Relaxed structures from a DFT study of these cases:
- a (001) superlattice of rutile TiO2 and GeO2; 5 and 1 cation planes in turn, stress-free
- rutile GeO2; stress-free

They can include metastable forms, forms that only their symmetry keeps from distorting, and reference structures, such as a clean host or a free molecule. Many lattices were held, and may come from another functional. Learned potentials proposed many of the starting structures, and made any amorphous part.

A crystal, started in the rutile structure (GeTi5O12), loosely relaxed in PBEsol with the lattice free:
{"group": "Cmcm", "cell": {"a": 6.451, "b": 6.466, "c": 17.603}, "sites": [["Ge", "4a", 0, 0, 0], ["O", "4c", 0, 0.1923, 0.25], ["O", "4c", 0, 0.1982, 0.75], ["O", "8e", 0.1992, 0.5, 0], ["O", "8f", 0, 0.1921, 0.081], ["O", "8f", 0, 0.1938, 0.5807], ["O", "16h", 0.1954, 0.4981, 0.1664], ["Ti", "4c", 0, 0.487, 0.25], ["Ti", "8f", 0, 0.0107, 0.6664], ["Ti", "8f", 0, 0.4928, 0.0825]]}

A crystal, started in the rutile structure (GeTi5O12), relaxed in PBEsol with the lattice free:
{"group": "C2/m", "cell": {"a": 6.474, "b": 6.447, "c": 8.805, "beta": 90.1}, "sites": [["Ge", "2d", 0, 0.5, 0.5], ["O", "4h", 0, 0.1992, 0.5], ["O", "4i", 0.192, 0.5, 0.6618], ["O", "4i", 0.1934, 0.5, 0.3388], ["O", "4i", 0.1954, 0.5, 0.998], ["O", "8j", 0.0004, 0.1953, 0.1671], ["Ti", "2a", 0, 0, 0], ["Ti", "4i", 0.0135, 0, 0.335], ["Ti", "4i", 0.0183, 0.5, 0.1669]]}

A crystal, started in the rutile structure (GeTi5O12), relaxed in r2SCAN+rVV10 with the lattice free:
{"group": "C2/m", "cell": {"a": 6.454, "b": 6.434, "c": 8.826, "beta": 90.07}, "sites": [["Ge", "2d", 0, 0.5, 0.5], ["O", "4h", 0, 0.2002, 0.5], ["O", "4i", 0.1923, 0.5, 0.6611], ["O", "4i", 0.1933, 0.5, 0.3392], ["O", "4i", 0.1956, 0.5, 0.9989], ["O", "8j", 0.0003, 0.1955, 0.1674], ["Ti", "2a", 0, 0, 0], ["Ti", "4i", 0.0102, 0, 0.3353], ["Ti", "4i", 0.0139, 0.5, 0.1675]]}

A crystal, started in the rutile structure (GeTi5O12), relaxed in LDA with the lattice free:
{"group": "C2/m", "cell": {"a": 6.407, "b": 6.394, "c": 8.743, "beta": 90.06}, "sites": [["Ge", "2d", 0, 0.5, 0.5], ["O", "4h", 0, 0.2, 0.5], ["O", "4i", 0.1925, 0.5, 0.662], ["O", "4i", 0.1943, 0.5, 0.3388], ["O", "4i", 0.1957, 0.5, 0.9981], ["O", "8j", 0.0002, 0.1958, 0.1671], ["Ti", "2a", 0, 0, 0], ["Ti", "4i", 0.009, 0, 0.3349], ["Ti", "4i", 0.0132, 0.5, 0.1671]]}
